Relaxed structures from a DFT study of Sn on Ga's site next to interstitial O in Ga2O3 (C2/m)

They can include metastable forms and reference structures, such as a clean host or a free molecule. Learned potentials proposed many of the starting structures, and made any amorphous part.

A periodic cell (Ga67O103Sn, charge -1), relaxed in HSE06:
171
Lattice="-3.3664 -4.563 -11.2802 -1.3865 -12.168 5.6401 -10.8923 6.084 -5.6401" pbc="T T T"
Ga -13.523 1.502 -15.286
Ga -13.588 -1.534 -15.248
O -13.104 -4.578 -13.49
O -13.121 -1.574 -13.478
O -13.168 1.341 -13.485
Ga -10.195 -3.035 -12.933
Ga -10.215 0.016 -12.937
O -9.196 -4.548 -12.626
O -9.217 -1.509 -12.645
Ga -13.438 -6.097 -12.324
Ga -13.45 -3.081 -12.323
Ga -13.481 -0.091 -12.287
O -11.532 -6.058 -11.677
O -5.376 -4.531 -11.629
O -11.544 -3.043 -11.641
O -11.561 -0.036 -11.632
O -13.539 -7.602 -10.935
O -7.421 -6.042 -10.915
O -13.595 -4.548 -10.92
O -7.431 -3.015 -10.893
O -13.616 -1.541 -10.905
Ga -11.634 -7.588 -10.311
Ga -5.555 -6.077 -10.231
Ga -11.695 -4.553 -10.244
Ga -5.509 -3.012 -10.203
Ga -11.697 -1.522 -10.236
Ga -11.699 1.507 -10.191
O -9.706 -7.508 -10.062
O -3.655 -6.089 -9.924
O -9.781 -4.536 -9.907
O -9.783 -1.511 -9.902
O -9.792 1.5 -9.868
Ga -8.972 -9.14 -9.644
Ga -8.76 -6.037 -9.624
Ga -8.791 -3.025 -9.619
Ga -8.78 -0.001 -9.609
O -11.377 -9.173 -9.286
O -12.025 -12.165 -9.09
O -5.921 -7.603 -9.074
O -12.046 -6.077 -9.116
O -5.903 -4.558 -9.082
O -12.043 -3.036 -9.078
O -12.048 -0.013 -9.061
O -5.854 -1.485 -9.049
O -12.06 3.034 -9.021
O -13.457 -8.491 -8.226
O -8.429 -9.131 -7.881
O -8.371 -12.168 -7.833
O -8.363 -6.087 -7.843
O -8.356 -3.052 -7.844
O -8.337 0.012 -7.833
Ga -11.753 -9.066 -7.468
Ga -5.429 -13.691 -7.287
Ga -5.471 -10.664 -7.304
Ga -5.487 -7.644 -7.299
Ga -11.662 -6.092 -7.32
Ga -5.51 -4.621 -7.303
Ga -11.579 -3.039 -7.305
Ga -5.242 -1.431 -7.307
Ga -11.589 -0.01 -7.287
Ga -11.598 3.044 -7.261
O -4.451 -12.164 -7.046
O -10.69 -10.598 -7.016
O -4.479 -9.149 -7.011
O -10.675 -7.602 -7.022
O -4.507 -6.132 -6.994
O -10.636 -4.584 -7.02
O -10.586 -1.522 -7.016
O -10.613 1.517 -6.988
O -10.604 4.568 -6.999
O -4.554 -3.133 -6.904
Sn -2.502 -2.998 -6.772
Ga -8.683 -13.677 -6.655
Ga -8.764 -10.634 -6.7
Ga -8.766 -7.619 -6.715
Ga -8.727 -4.571 -6.691
Ga -8.643 -1.52 -6.698
Ga -8.717 1.529 -6.674
O -6.776 -13.681 -5.996
O -6.818 -10.644 -6.018
O -6.843 -7.628 -6.024
O -13.029 -6.098 -6.041
O -6.842 -4.594 -6.016
O -6.752 -1.517 -6.016
O -6.874 1.592 -5.977
O -12.892 -9.177 -5.86
O -8.841 -12.161 -5.275
O -8.882 -9.131 -5.29
O -8.888 -6.098 -5.296
O -2.716 -4.595 -5.256
O -8.858 -3.037 -5.301
O -8.852 -0.002 -5.276
O -8.88 3.071 -5.262
O -2.718 -1.521 -5.192
Ga -6.89 -12.165 -4.602
Ga -6.979 -9.12 -4.628
Ga -6.987 -6.084 -4.632
Ga -6.952 -3.022 -4.643
Ga -6.952 -0.013 -4.614
Ga -6.982 3.03 -4.569
Ga -13.103 -7.613 -4.543
O -4.96 -12.197 -4.348
O -5.059 -9.119 -4.282
O -11.2 -7.599 -4.257
O -5.064 -6.084 -4.285
O -11.189 -4.559 -4.29
O -11.182 -1.519 -4.291
O -11.205 1.508 -4.262
O -4.983 -15.21 -4.221
O -5.053 -3.053 -4.234
O -5.07 -0.027 -4.13
Ga -4.073 -10.649 -3.997
Ga -10.221 -9.128 -3.993
Ga -4.078 -7.602 -3.979
Ga -10.209 -6.082 -3.988
Ga -4.067 -4.574 -3.966
Ga -10.193 -3.038 -4
Ga -10.195 -0.002 -3.981
Ga -4.071 -1.545 -3.905
Ga -3.878 -13.731 -3.84
O -7.279 -10.63 -3.452
O -7.324 -7.594 -3.464
O -7.32 -4.549 -3.498
O -7.316 -1.523 -3.448
O -7.306 1.507 -3.422
O -3.653 -10.598 -2.201
O -9.752 -9.127 -2.213
O -3.587 -7.569 -2.217
O -9.759 -6.091 -2.218
O -3.573 -4.549 -2.203
O -9.749 -3.034 -2.231
O -3.551 -1.515 -2.16
O -3.581 1.535 -2.178
O -4.558 -13.432 -2.092
Ga -6.946 -10.513 -1.657
Ga -6.839 -7.539 -1.697
Ga -6.814 -4.521 -1.749
Ga -6.821 -1.494 -1.685
O -5.824 -6.04 -1.468
O -5.865 -9.049 -1.381
O -11.966 -4.56 -1.359
O -5.819 -3.012 -1.444
O -6.051 -11.941 -1.054
Ga -3.94 -9.067 -1.064
Ga -10.078 -7.604 -1.054
Ga -10.042 -4.553 -1.061
Ga -4.096 -12.007 -0.958
Ga -3.937 -6.051 -1.034
Ga -3.934 -3.042 -1.016
Ga -3.907 0.019 -1.018
O -8.159 -4.559 -0.497
O -2.038 -9.136 -0.375
O -8.186 -7.605 -0.406
O -2.046 -6.082 -0.359
O -2.045 -3.046 -0.334
O -4.058 -7.635 0.347
O -4.108 -10.606 0.418
O -10.182 -6.065 0.371
O -4.129 -4.559 0.366
Ga -2.207 -10.637 1.042
Ga -2.192 -7.608 1.043
Ga -8.24 -6.14 0.951
Ga -2.246 -4.567 1.061
O -6.31 -6.21 1.184
O -6.438 -9.158 1.374
Ga -5.471 -10.671 1.7
Ga -5.384 -7.677 1.66
O -2.525 -12.152 2.212
O -2.53 -9.123 2.214
O -2.561 -6.097 2.202
Ga -2.069 -12.155 3.989

A periodic cell (Ga67O103Sn, charge -1), relaxed in DD-r2SCAN (26.5% exact exchange):
171
Lattice="-3.3153 -4.5262 -11.2031 -1.3831 -12.0698 5.6015 -10.7797 6.0349 -5.6015" pbc="T T T"
Ga -13.363 1.486 -15.178
Ga -13.427 -1.525 -15.138
O -12.947 -4.544 -13.393
O -12.963 -1.563 -13.382
O -13.008 1.329 -13.391
Ga -10.079 -3.014 -12.841
Ga -10.097 0.013 -12.843
O -9.103 -1.501 -12.556
O -9.083 -4.514 -12.538
Ga -13.285 -6.051 -12.233
Ga -13.296 -3.059 -12.234
Ga -13.328 -0.092 -12.199
O -11.399 -6.012 -11.589
O -11.41 -3.021 -11.553
O -5.301 -4.498 -11.542
O -11.427 -0.038 -11.545
O -13.393 -7.546 -10.856
O -7.332 -5.997 -10.841
O -13.447 -4.516 -10.844
O -7.342 -2.994 -10.817
O -13.468 -1.532 -10.829
Ga -11.505 -7.533 -10.231
Ga -5.485 -6.031 -10.159
Ga -11.566 -4.521 -10.17
Ga -11.569 -1.515 -10.161
Ga -5.44 -2.991 -10.128
Ga -11.57 1.49 -10.119
O -9.596 -7.449 -9.989
O -3.604 -6.043 -9.849
O -9.671 -4.503 -9.833
O -9.674 -1.503 -9.827
O -9.683 1.483 -9.791
Ga -8.864 -9.07 -9.575
Ga -8.652 -5.991 -9.553
Ga -8.684 -3.004 -9.549
Ga -8.673 -0.005 -9.538
O -11.252 -9.105 -9.211
O -11.899 -12.068 -9.022
O -5.853 -7.544 -9.007
O -11.92 -6.032 -9.048
O -5.839 -4.525 -9.016
O -11.919 -3.017 -9.01
O -5.789 -1.476 -8.98
O -11.925 -0.017 -8.995
O -11.936 3.006 -8.957
O -13.31 -8.407 -8.162
O -8.267 -12.074 -7.775
O -8.326 -9.061 -7.825
O -8.258 -6.041 -7.785
O -8.255 -3.032 -7.786
O -8.235 0.01 -7.775
Ga -11.625 -8.998 -7.408
Ga -11.542 -6.048 -7.266
Ga -11.459 -3.019 -7.251
Ga -5.366 -13.584 -7.231
Ga -5.408 -10.582 -7.249
Ga -5.424 -7.585 -7.245
Ga -5.453 -4.588 -7.25
Ga -5.183 -1.422 -7.249
Ga -11.47 -0.014 -7.234
Ga -11.479 3.016 -7.209
O -4.391 -12.069 -6.996
O -10.569 -10.517 -6.961
O -4.419 -9.078 -6.961
O -10.554 -7.544 -6.969
O -10.519 -4.552 -6.969
O -10.468 -1.513 -6.966
O -4.447 -6.084 -6.945
O -4.5 -3.115 -6.852
O -10.498 1.502 -6.939
O -10.488 4.528 -6.949
Ga -8.665 -7.561 -6.664
Sn -2.467 -2.975 -6.724
Ga -8.585 -13.571 -6.606
Ga -8.662 -10.551 -6.649
Ga -8.63 -4.538 -6.639
Ga -8.545 -1.511 -6.648
Ga -8.621 1.513 -6.623
O -6.739 -10.56 -5.97
O -6.763 -7.569 -5.974
O -12.895 -6.056 -5.994
O -6.764 -4.561 -5.965
O -6.673 -1.508 -5.968
O -6.697 -13.575 -5.947
O -6.796 1.575 -5.926
O -12.755 -9.107 -5.817
O -8.787 -9.061 -5.252
O -8.794 -6.053 -5.258
O -8.766 -3.016 -5.263
O -8.747 -12.067 -5.236
O -2.681 -4.561 -5.22
O -2.687 -1.512 -5.158
O -8.76 -0.006 -5.24
O -8.788 3.044 -5.225
Ga -6.82 -12.071 -4.566
Ga -6.904 -9.05 -4.591
Ga -6.913 -6.039 -4.594
Ga -6.878 -3.002 -4.607
Ga -6.878 -0.014 -4.579
Ga -12.971 -7.554 -4.511
Ga -6.908 3.004 -4.534
O -4.907 -12.1 -4.318
O -11.075 -4.526 -4.254
O -11.068 -1.51 -4.254
O -4.929 -15.09 -4.185
O -5.004 -9.049 -4.246
O -11.086 -7.54 -4.219
O -5.008 -6.039 -4.25
O -4.998 -3.033 -4.197
O -11.092 1.492 -4.225
O -5.016 -0.031 -4.093
Ga -4.02 -10.566 -3.966
Ga -10.111 -9.058 -3.961
Ga -10.097 -6.036 -3.955
Ga -10.082 -3.017 -3.967
Ga -4.025 -7.544 -3.947
Ga -4.014 -4.542 -3.934
Ga -4.021 -1.536 -3.873
Ga -10.084 -0.005 -3.949
Ga -3.832 -13.618 -3.809
O -7.252 -4.517 -3.467
O -7.209 -10.549 -3.423
O -7.253 -7.537 -3.433
O -7.246 -1.514 -3.421
O -7.238 1.492 -3.393
O -3.609 -10.519 -2.183
O -9.646 -9.058 -2.194
O -3.538 -7.513 -2.197
O -9.653 -6.045 -2.197
O -3.525 -4.516 -2.183
O -9.642 -3.014 -2.211
O -3.532 1.52 -2.161
O -4.52 -13.326 -2.078
O -3.501 -1.506 -2.142
Ga -6.773 -7.481 -1.679
Ga -6.746 -4.487 -1.731
Ga -6.756 -1.485 -1.67
Ga -6.884 -10.429 -1.641
O -5.76 -5.995 -1.456
O -5.803 -8.98 -1.369
O -5.756 -2.99 -1.433
O -11.846 -4.528 -1.348
Ga -3.897 -9 -1.051
O -5.992 -11.843 -1.036
Ga -9.977 -7.547 -1.041
Ga -3.893 -6.008 -1.021
Ga -9.941 -4.52 -1.046
Ga -3.89 -3.021 -1.004
Ga -3.864 0.015 -1.007
Ga -4.057 -11.915 -0.947
O -8.073 -4.526 -0.483
O -2.013 -9.067 -0.365
O -8.104 -7.55 -0.394
O -2.021 -6.036 -0.348
O -2.02 -3.025 -0.324
O -4.018 -7.576 0.345
O -4.069 -10.52 0.417
O -10.084 -6.018 0.372
O -4.09 -4.525 0.365
Ga -8.161 -6.093 0.95
Ga -2.188 -10.553 1.04
Ga -2.171 -7.55 1.04
Ga -2.225 -4.533 1.059
O -6.25 -6.166 1.179
O -6.38 -9.087 1.372
Ga -5.415 -10.589 1.692
Ga -5.325 -7.62 1.653
O -2.511 -12.057 2.201
O -2.514 -9.052 2.205
O -2.545 -6.051 2.193
Ga -2.06 -12.06 3.964

A periodic cell (Ga67O103Sn, charge -1), relaxed in r2SCAN:
171
Lattice="-3.3555 -4.5596 -11.2827 -1.3864 -12.1589 5.6413 -10.8701 6.0794 -5.6413" pbc="T T T"
Ga -13.488 1.496 -15.286
Ga -13.551 -1.537 -15.244
O -13.055 -4.577 -13.488
O -13.071 -1.575 -13.476
O -13.113 1.334 -13.489
Ga -10.173 -3.037 -12.934
Ga -10.191 0.012 -12.935
O -9.17 -4.548 -12.625
O -9.189 -1.513 -12.648
Ga -13.403 -6.094 -12.323
Ga -13.415 -3.081 -12.322
Ga -13.447 -0.093 -12.286
O -11.501 -6.056 -11.67
O -5.355 -4.532 -11.621
O -11.512 -3.043 -11.633
O -11.529 -0.038 -11.624
O -13.509 -7.602 -10.936
O -7.403 -6.041 -10.92
O -13.566 -4.55 -10.923
O -7.412 -3.017 -10.896
O -13.587 -1.545 -10.908
Ga -11.603 -7.585 -10.306
Ga -5.541 -6.076 -10.23
Ga -11.668 -4.553 -10.241
Ga -5.494 -3.013 -10.199
Ga -11.671 -1.525 -10.232
Ga -11.672 1.501 -10.188
O -9.68 -7.499 -10.063
O -3.645 -6.089 -9.917
O -9.759 -4.535 -9.899
O -9.761 -1.513 -9.895
O -9.77 1.495 -9.858
Ga -8.957 -9.138 -9.638
Ga -8.729 -6.032 -9.618
Ga -8.763 -3.025 -9.614
Ga -8.751 -0.005 -9.603
O -11.335 -9.17 -9.276
O -12.011 -12.157 -9.086
O -5.921 -7.6 -9.071
O -12.032 -6.076 -9.114
O -5.905 -4.558 -9.082
O -12.033 -3.038 -9.075
O -12.038 -0.017 -9.058
O -5.855 -1.487 -9.045
O -12.05 3.029 -9.021
O -13.417 -8.466 -8.221
O -8.394 -9.128 -7.88
O -8.331 -12.164 -7.83
O -8.322 -6.084 -7.839
O -8.318 -3.054 -7.841
O -8.299 0.011 -7.83
Ga -11.722 -9.064 -7.459
Ga -5.417 -13.684 -7.287
Ga -5.459 -10.66 -7.303
Ga -5.475 -7.642 -7.299
Ga -11.64 -6.092 -7.32
Ga -5.506 -4.624 -7.304
Ga -11.556 -3.04 -7.305
Ga -5.234 -1.431 -7.305
Ga -11.569 -0.013 -7.286
Ga -11.578 3.039 -7.262
O -4.433 -12.158 -7.051
O -10.659 -10.596 -7.011
O -4.462 -9.146 -7.012
O -10.644 -7.598 -7.02
O -4.49 -6.13 -6.998
O -10.609 -4.585 -7.022
O -10.558 -1.523 -7.018
O -10.589 1.514 -6.99
O -10.578 4.561 -7
O -4.55 -3.138 -6.899
Sn -2.496 -2.998 -6.773
Ga -8.659 -13.672 -6.654
Ga -8.737 -10.63 -6.698
Ga -8.74 -7.617 -6.712
Ga -8.705 -4.571 -6.687
Ga -8.621 -1.522 -6.696
Ga -8.697 1.525 -6.67
O -6.755 -13.675 -5.988
O -6.798 -10.638 -6.01
O -6.822 -7.625 -6.015
O -12.999 -6.1 -6.033
O -6.824 -4.594 -6.005
O -6.732 -1.519 -6.008
O -6.856 1.586 -5.966
O -12.856 -9.174 -5.854
O -8.821 -12.156 -5.276
O -8.863 -9.128 -5.291
O -8.869 -6.097 -5.297
O -2.709 -4.597 -5.258
O -8.841 -3.037 -5.304
O -8.836 -0.005 -5.279
O -8.864 3.066 -5.263
O -2.715 -1.516 -5.195
Ga -6.878 -12.159 -4.598
Ga -6.963 -9.117 -4.623
Ga -6.972 -6.084 -4.625
Ga -6.937 -3.024 -4.639
Ga -6.937 -0.014 -4.611
Ga -6.968 3.025 -4.564
Ga -13.076 -7.608 -4.542
O -4.95 -12.189 -4.352
O -5.048 -9.115 -4.274
O -5.052 -6.083 -4.28
O -11.165 -4.559 -4.281
O -11.159 -1.521 -4.283
O -11.185 1.503 -4.253
O -4.971 -15.201 -4.212
O -11.176 -7.596 -4.247
O -5.042 -3.055 -4.224
O -5.062 -0.032 -4.113
Ga -4.057 -10.644 -3.992
Ga -10.193 -9.125 -3.986
Ga -4.062 -7.6 -3.972
Ga -10.18 -6.081 -3.981
Ga -4.051 -4.576 -3.958
Ga -10.164 -3.039 -3.993
Ga -10.169 -0.005 -3.975
Ga -4.057 -1.548 -3.896
Ga -3.864 -13.717 -3.839
O -7.324 -7.592 -3.458
O -7.323 -4.549 -3.493
O -7.277 -10.627 -3.448
O -7.316 -1.525 -3.446
O -7.308 1.502 -3.417
O -3.63 -10.598 -2.198
O -9.714 -9.124 -2.208
O -3.559 -7.568 -2.212
O -9.721 -6.09 -2.212
O -3.546 -4.55 -2.198
O -9.71 -3.035 -2.226
O -3.522 -1.518 -2.155
O -3.552 1.53 -2.176
O -4.563 -13.424 -2.097
Ga -6.938 -10.506 -1.655
Ga -6.828 -7.537 -1.694
Ga -6.802 -4.52 -1.747
Ga -6.81 -1.496 -1.685
O -5.807 -6.039 -1.472
O -5.849 -9.046 -1.381
O -11.938 -4.56 -1.359
O -5.803 -3.012 -1.447
Ga -3.928 -9.067 -1.061
Ga -10.019 -4.553 -1.056
Ga -4.09 -12.005 -0.953
O -6.042 -11.93 -1.038
Ga -10.055 -7.603 -1.049
Ga -3.927 -6.052 -1.028
Ga -3.924 -3.044 -1.01
Ga -3.895 0.015 -1.016
O -8.136 -4.56 -0.483
O -2.028 -9.134 -0.366
O -8.167 -7.607 -0.395
O -2.037 -6.08 -0.348
O -2.037 -3.049 -0.324
O -4.049 -7.633 0.345
O -4.1 -10.597 0.418
O -10.161 -6.061 0.373
O -4.126 -4.559 0.367
Ga -2.202 -10.632 1.047
Ga -2.187 -7.606 1.048
Ga -8.222 -6.139 0.958
Ga -2.245 -4.567 1.069
O -6.295 -6.217 1.183
O -6.427 -9.156 1.383
Ga -5.455 -10.668 1.707
Ga -5.364 -7.679 1.667
O -2.535 -12.145 2.217
O -2.54 -9.119 2.219
O -2.573 -6.097 2.208
Ga -2.069 -12.148 3.991
